Relaxed structures from a DFT study of an O vacancy in a stack of monoclinic HfO2(010) between Mo(110) electrodes with 5.6 more O per nm²

They can include metastable forms and reference structures, such as a clean host or a free molecule. Learned potentials proposed many of the starting structures, and made any amorphous part.

A periodic cell (Hf56Mo75O123), relaxed in r2SCAN:
254
Lattice="10.59 0 0 -1.6816 10.0883 0 -0.1836 -0.7258 30.254" pbc="T T T"
Mo 4.982 2.486 0.047
Mo 7.862 5.641 0.003
Mo 7.566 0.493 0.1
Mo 7.636 3.087 0.085
Mo -0.204 3.832 0.12
Mo -0.063 6.457 0.069
Mo 8.121 8.349 0.059
Mo 0.198 9.109 0.106
Mo 6.179 1.387 2.145
Mo 3.752 3.438 2.134
Mo 3.994 6.123 2.119
Mo 4.227 8.789 2.112
Mo 6.99 9.496 2.146
Mo 0.775 0.044 2.155
Mo 3.482 0.722 2.164
Mo 8.961 2.094 2.236
Mo 1.025 2.716 2.171
Mo 6.449 4.108 2.24
Mo 9.135 4.777 2.24
Mo 1.296 5.448 2.215
Mo 6.665 6.786 2.209
Mo -1.179 7.421 2.219
Mo 1.528 8.102 2.203
Mo 7.417 0.411 4.38
Mo 10.115 1.073 4.393
Mo 2.255 1.752 4.378
Mo 4.949 2.421 4.367
Mo 7.666 3.102 4.384
Mo -0.197 3.77 4.428
Mo 2.517 4.461 4.381
Mo 5.195 5.109 4.399
Mo 7.929 5.782 4.429
Mo 0.051 6.449 4.434
Mo 2.775 7.143 4.398
Mo 5.481 7.8 4.385
Mo 8.198 8.477 4.425
Mo 0.307 9.138 4.413
Mo 3.029 9.813 4.362
Mo 6.208 1.389 6.514
Mo 1.067 2.772 6.54
Mo 0.777 0.04 6.647
Mo 3.502 0.752 6.585
Mo 8.922 2.069 6.606
Mo 3.733 3.445 6.64
Mo 6.409 4.095 6.561
Mo 9.173 4.778 6.625
Mo 6.679 6.783 6.619
Mo 1.528 8.142 6.623
Mo 4.252 8.82 6.606
Mo 6.963 9.452 6.62
Mo 1.277 5.467 6.662
Mo 3.972 6.136 6.657
Mo -1.194 7.432 6.683
Mo 3.064 9.846 8.64
Mo 10.207 1.299 8.675
Mo 5.031 2.376 8.718
Mo 7.586 2.951 8.691
Mo 7.866 5.634 8.736
Mo 0.26 9.197 8.733
Mo 7.407 0.393 8.834
Mo 2.25 1.736 8.786
Mo 2.419 4.312 8.821
Mo 5.281 5.109 8.834
Mo 5.458 7.787 8.848
Mo -0.198 3.908 8.86
Mo 0.081 6.549 8.943
Mo 2.705 7.241 8.885
Mo 8.007 8.44 8.906
O 9.327 0.095 9.984
O 3.557 5.455 10.063
O 9.426 5.421 10.21
O -0.923 8.137 10.227
O -0.249 2.534 10.542
O 2.391 2.908 10.543
O 4.072 7.912 10.539
O 2.134 0.257 10.625
O 6.526 5.27 10.607
O 6.809 7.864 10.583
O 5.001 2.783 10.693
O 7.756 2.943 10.688
O 1.373 7.113 10.651
O 7.017 0.365 10.934
Hf 8.799 1.416 11.539
Hf 3.646 1.479 11.509
Hf 8.052 6.427 11.531
Hf 2.927 6.446 11.745
Hf 0.299 8.678 11.897
Hf 0.966 3.431 11.97
Hf 6.331 3.632 11.988
Hf 5.473 8.74 11.982
O 2.074 9.712 12.486
O 2.612 4.683 12.633
O 7.966 4.801 12.744
O 7.197 9.782 12.692
O -1.176 7.357 12.881
O -0.411 2.241 13.057
O 2.253 2.192 13.052
O 4.889 2.29 13.12
O 6.762 7.303 13.12
O 4.122 7.384 13.097
O 7.548 2.292 13.155
O 1.492 7.353 13.172
O 0.068 4.748 13.316
O 5.297 4.822 13.35
O -0.645 9.755 13.403
O 6.295 -0.306 13.567
Hf 3.673 3.693 14.125
Hf 8.974 3.689 14.12
Hf 8.171 8.703 14.078
Hf 2.865 8.773 14.167
Hf 0.158 6.438 14.535
Hf 0.975 1.36 14.58
Hf 6.266 1.437 14.6
Hf 5.466 6.471 14.58
O 9.851 0.336 15.23
O 4.489 0.404 15.233
O 3.707 5.42 15.23
O 9.029 5.406 15.236
O 2.396 2.791 15.578
O 7.708 2.819 15.632
O -1.044 7.832 15.641
O 1.589 7.863 15.646
O 6.891 7.862 15.614
O -0.237 2.801 15.673
O 5.038 2.846 15.715
O 4.233 7.854 15.705
O 1.075 5.395 16.008
O 6.372 5.399 16.041
O 1.878 0.364 16.093
O 7.172 0.392 16.116
Hf 3.621 1.439 16.747
Hf 8.935 1.418 16.716
Hf 2.803 6.469 16.723
Hf 8.103 6.467 16.711
Hf 1.046 3.674 17.141
Hf 6.351 3.678 17.168
Hf 0.222 8.7 17.153
Hf 5.517 8.724 17.164
O 3.643 -0.318 17.822
O 8.95 -0.321 17.817
O 2.793 4.718 17.805
O 8.092 4.732 17.815
O -0.372 2.285 18.192
O 4.92 2.285 18.217
O -1.21 7.339 18.187
O 4.08 7.334 18.21
O 2.266 2.294 18.271
O 7.572 2.289 18.281
O 1.436 7.319 18.279
O 6.734 7.327 18.272
O 0.151 4.729 18.635
O 1.013 -0.337 18.684
O 6.299 -0.331 18.683
O 5.442 4.734 18.659
Hf 3.7 3.694 19.318
Hf 8.997 3.683 19.305
Hf 2.858 8.724 19.317
Hf 8.159 8.727 19.307
Hf 0.992 1.414 19.746
Hf 5.44 6.478 19.747
Hf 6.289 1.419 19.753
Hf 0.156 6.449 19.754
O 4.543 0.369 20.421
O 9.838 0.374 20.404
O 3.695 5.429 20.409
O 8.994 5.425 20.389
O 2.427 2.809 20.792
O 7.715 2.818 20.78
O 1.577 7.858 20.784
O 6.869 7.876 20.78
O -0.226 2.814 20.858
O 5.067 2.815 20.867
O -1.07 7.827 20.916
O 4.223 7.854 20.896
O 1.07 5.401 21.23
O 6.341 5.438 21.245
O 1.889 0.392 21.268
O 7.194 0.378 21.258
Hf 3.642 1.417 21.909
Hf 8.94 1.434 21.9
Hf 2.788 6.478 21.916
Hf 8.087 6.494 21.892
Hf 1.067 3.655 22.333
Hf 6.353 3.695 22.319
Hf 0.206 8.725 22.341
Hf 5.509 8.731 22.35
O 8.937 -0.295 23.017
O 2.796 4.735 23.004
O 8.098 4.752 22.967
O 3.64 -0.301 23.051
O -0.351 2.274 23.375
O 4.925 2.29 23.374
O 7.577 2.303 23.418
O 1.374 7.322 23.414
O 4.06 7.349 23.434
O 6.756 7.336 23.44
O 2.286 2.287 23.482
O 6.268 -0.303 23.828
O 0.148 4.742 23.79
O 5.442 4.733 23.827
O 1.027 -0.33 23.861
Hf 9.001 3.698 24.448
Hf 3.699 3.681 24.481
Hf 8.187 8.736 24.455
Hf 2.87 8.777 24.535
Hf 6.278 1.453 24.909
Hf 0.168 6.435 24.91
Hf 5.456 6.452 24.941
Hf 1.03 1.386 24.995
O 3.731 5.364 25.635
O 9.005 5.432 25.56
O 9.971 0.317 25.703
O 4.621 0.364 25.739
O 7.685 2.876 25.887
O 1.607 7.803 25.913
O 6.93 7.864 25.912
O -0.264 2.822 25.98
O 5.081 2.827 26.011
O 2.379 2.878 25.999
O -1.019 7.852 26.061
O 4.258 7.775 26.188
O 7.306 0.341 26.26
O 1.025 5.418 26.447
O 6.399 5.473 26.416
O 2.101 0.361 26.47
Hf 8.888 1.517 27.032
Hf 2.792 6.372 27.127
Hf 8.161 6.507 27.117
Hf 3.688 1.671 27.153
Hf 0.3 8.648 27.421
Hf 5.692 8.763 27.371
Hf 6.423 3.741 27.514
Hf 0.879 3.613 27.578
O 8.085 4.836 28.224
O 7.397 2.186 28.319
O 8.709 -0.09 28.389
O 1.969 7.806 28.445
O -0.452 2.233 28.488
O 2.171 2.343 28.518
O 4.727 3.062 28.504
O 2.154 4.939 28.534
O 6.808 7.385 28.485
O -0.888 7.212 28.631
O 3.949 0.484 28.843
O 4.218 6.072 28.829
O 1.111 -0.274 28.921
O 4.501 8.794 29.03
Mo 9.932 0.382 30.069
Mo 2.126 1.005 30.204
Mo 2.186 3.664 30.231
Mo 5.022 4.464 30.167
Mo 2.485 6.345 30.167
Mo 5.395 7.074 30.174
Mo 2.67 8.998 30.187

A periodic cell (Hf56Mo75O123), relaxed in HSE06:
254
Lattice="10.59 0 0 -1.6816 10.0883 0 -0.1836 -0.7258 30.254" pbc="T T T"
Mo 7.861 5.653 0.033
Mo 7.591 0.498 0.117
Mo 4.973 2.495 0.081
Mo 7.638 3.086 0.107
Mo -0.06 6.476 0.099
Mo 8.107 8.328 0.083
Mo 0.182 9.126 0.142
Mo -0.181 3.832 0.151
Mo 3.755 3.439 2.143
Mo 4.001 6.119 2.133
Mo 4.223 8.791 2.121
Mo 0.778 0.045 2.165
Mo 3.482 0.72 2.178
Mo 6.178 1.387 2.153
Mo 8.963 2.09 2.249
Mo 1.02 2.713 2.192
Mo 9.139 4.776 2.244
Mo 1.3 5.452 2.232
Mo 6.661 6.782 2.23
Mo -1.172 7.414 2.228
Mo 1.527 8.098 2.217
Mo 6.994 9.495 2.15
Mo 6.46 4.102 2.254
Mo 7.415 0.41 4.389
Mo 10.106 1.072 4.395
Mo 2.254 1.753 4.387
Mo 4.952 2.42 4.37
Mo 7.667 3.106 4.38
Mo -0.197 3.763 4.43
Mo 2.517 4.465 4.384
Mo 5.194 5.102 4.402
Mo 7.933 5.778 4.429
Mo 0.049 6.445 4.432
Mo 2.782 7.149 4.402
Mo 5.484 7.796 4.385
Mo 8.203 8.477 4.43
Mo 0.305 9.133 4.417
Mo 3.03 9.811 4.359
Mo 6.212 1.387 6.5
Mo 1.071 2.764 6.532
Mo 3.512 0.75 6.583
Mo 8.922 2.069 6.603
Mo 3.739 3.439 6.636
Mo 6.412 4.093 6.556
Mo 9.178 4.779 6.62
Mo 1.287 5.458 6.643
Mo 6.679 6.78 6.603
Mo 1.53 8.141 6.615
Mo 4.248 8.825 6.61
Mo 6.962 9.447 6.616
Mo 0.777 0.039 6.65
Mo 3.979 6.129 6.651
Mo -1.191 7.429 6.669
Mo 3.075 9.846 8.616
Mo 10.185 1.306 8.655
Mo 5.042 2.373 8.701
Mo 7.583 2.944 8.681
Mo 7.869 5.632 8.713
Mo 0.267 9.201 8.699
Mo 7.423 0.408 8.811
Mo 2.254 1.744 8.763
Mo -0.2 3.907 8.83
Mo 2.433 4.307 8.791
Mo 5.284 5.109 8.816
Mo 5.474 7.769 8.831
Mo 0.084 6.561 8.922
Mo 2.702 7.234 8.864
Mo 7.996 8.434 8.884
O 9.314 0.083 9.944
O 3.556 5.465 10.023
O 9.427 5.43 10.163
O -0.902 8.138 10.162
O -0.256 2.531 10.512
O 2.383 2.912 10.518
O 4.069 7.917 10.493
O 2.142 0.256 10.591
O 6.534 5.269 10.57
O 1.375 7.108 10.619
O 6.804 7.862 10.557
O 4.994 2.784 10.668
O 7.747 2.946 10.671
O 7.025 0.365 10.905
Hf 8.791 1.417 11.506
Hf 3.633 1.485 11.48
Hf 8.044 6.42 11.505
Hf 2.926 6.448 11.713
Hf 0.959 3.437 11.939
Hf 0.3 8.683 11.866
Hf 6.325 3.632 11.964
Hf 5.474 8.748 11.953
O 2.057 9.72 12.472
O 2.605 4.69 12.609
O 8.87 -0.301 12.671
O 7.957 4.803 12.723
O -1.181 7.369 12.845
O 2.244 2.206 13.03
O -0.416 2.253 13.033
O 4.882 2.3 13.101
O 7.541 2.301 13.137
O 6.758 7.311 13.098
O 1.488 7.361 13.147
O 4.119 7.39 13.067
O 0.058 4.75 13.296
O 5.288 4.825 13.329
O -0.655 9.759 13.375
O 6.282 -0.303 13.54
Hf 3.669 3.699 14.107
Hf 8.971 3.692 14.103
Hf 8.17 8.709 14.056
Hf 2.863 8.777 14.147
Hf 0.157 6.436 14.518
Hf 0.971 1.361 14.56
Hf 6.262 1.435 14.583
Hf 5.463 6.472 14.562
O 9.856 0.336 15.218
O 4.498 0.4 15.228
O 3.712 5.421 15.22
O 9.034 5.406 15.223
O 2.396 2.788 15.566
O 7.708 2.814 15.62
O -1.043 7.826 15.624
O 1.589 7.857 15.633
O 6.892 7.856 15.6
O -0.237 2.794 15.661
O 5.038 2.838 15.704
O 4.234 7.849 15.691
O 1.079 5.396 15.994
O 6.377 5.401 16.025
O 1.885 0.365 16.073
O 7.18 0.391 16.097
Hf 3.617 1.439 16.738
Hf 8.932 1.417 16.706
Hf 2.8 6.468 16.714
Hf 8.101 6.467 16.7
Hf 1.045 3.678 17.133
Hf 0.221 8.706 17.143
Hf 6.35 3.682 17.159
Hf 5.516 8.728 17.155
O 3.631 -0.314 17.823
O 8.939 -0.316 17.818
O 2.783 4.722 17.805
O 8.082 4.736 17.814
O -0.377 2.295 18.188
O 4.915 2.295 18.214
O -1.215 7.349 18.18
O 4.076 7.343 18.206
O 2.262 2.303 18.267
O 7.568 2.299 18.277
O 1.432 7.329 18.276
O 6.729 7.338 18.269
O 0.141 4.732 18.629
O 1.001 -0.331 18.673
O 6.288 -0.327 18.673
O 5.431 4.738 18.651
Hf 3.699 3.697 19.318
Hf 8.995 3.687 19.304
Hf 2.857 8.728 19.316
Hf 8.158 8.732 19.306
Hf 0.989 1.412 19.747
Hf 5.438 6.476 19.748
Hf 6.287 1.418 19.753
Hf 0.155 6.449 19.756
O 4.551 0.369 20.429
O 9.846 0.373 20.414
O 3.703 5.428 20.418
O 9.002 5.424 20.398
O 2.427 2.803 20.797
O 7.718 2.812 20.784
O 1.58 7.852 20.791
O 6.871 7.869 20.785
O -0.225 2.807 20.866
O 5.069 2.809 20.873
O -1.067 7.821 20.92
O 4.225 7.848 20.902
O 1.075 5.402 21.234
O 6.351 5.436 21.244
O 1.898 0.388 21.267
O 7.202 0.377 21.259
Hf 3.64 1.415 21.917
Hf 8.939 1.434 21.91
Hf 2.786 6.475 21.925
Hf 8.086 6.491 21.9
Hf 1.066 3.659 22.345
Hf 6.355 3.698 22.329
Hf 0.207 8.727 22.353
Hf 5.508 8.735 22.359
O 8.93 -0.294 23.033
O 2.786 4.736 23.02
O 8.089 4.755 22.989
O 3.633 -0.3 23.066
O -0.356 2.284 23.394
O 4.923 2.295 23.388
O 7.574 2.31 23.43
O 1.373 7.331 23.436
O 4.057 7.357 23.447
O 2.281 2.292 23.493
O 6.751 7.344 23.453
O 6.26 -0.303 23.843
O 0.142 4.745 23.808
O 5.433 4.734 23.832
O 1.023 -0.331 23.878
Hf 3.699 3.679 24.496
Hf 9.002 3.701 24.47
Hf 8.185 8.743 24.474
Hf 2.868 8.779 24.553
Hf 6.276 1.451 24.929
Hf 0.171 6.432 24.939
Hf 1.032 1.383 25.022
Hf 5.455 6.449 24.955
O 9.017 5.429 25.595
O 9.975 0.317 25.724
O 3.74 5.36 25.654
O 4.626 0.362 25.765
O 7.687 2.865 25.908
O 1.613 7.793 25.944
O 6.931 7.864 25.936
O -0.263 2.813 26.02
O 5.08 2.821 26.035
O 2.388 2.859 26.014
O -1.012 7.842 26.109
O 4.264 7.764 26.211
O 7.305 0.342 26.288
O 6.409 5.47 26.427
O 2.107 0.349 26.501
O 1.034 5.412 26.476
Hf 8.885 1.512 27.063
Hf 8.15 6.505 27.142
Hf 3.683 1.673 27.182
Hf 2.798 6.358 27.153
Hf 5.686 8.762 27.402
Hf 6.419 3.742 27.545
Hf 0.312 8.639 27.464
Hf 0.867 3.618 27.628
O 8.059 4.849 28.264
O 8.692 -0.091 28.421
O 7.415 2.21 28.35
O -0.447 2.196 28.539
O 2.17 2.35 28.546
O 4.732 3.051 28.536
O 6.802 7.391 28.512
O 2.002 7.79 28.476
O 2.168 4.93 28.563
O -0.881 7.219 28.695
O 3.92 0.49 28.901
O 4.223 6.055 28.883
O 1.127 -0.275 28.959
O 4.513 8.788 29.079
Mo 9.931 0.4 30.078
Mo 2.149 1.01 30.216
Mo 5.019 4.478 30.198
Mo 2.478 6.351 30.177
Mo 5.407 7.071 30.199
Mo 2.668 8.995 30.215
Mo 2.168 3.662 30.25
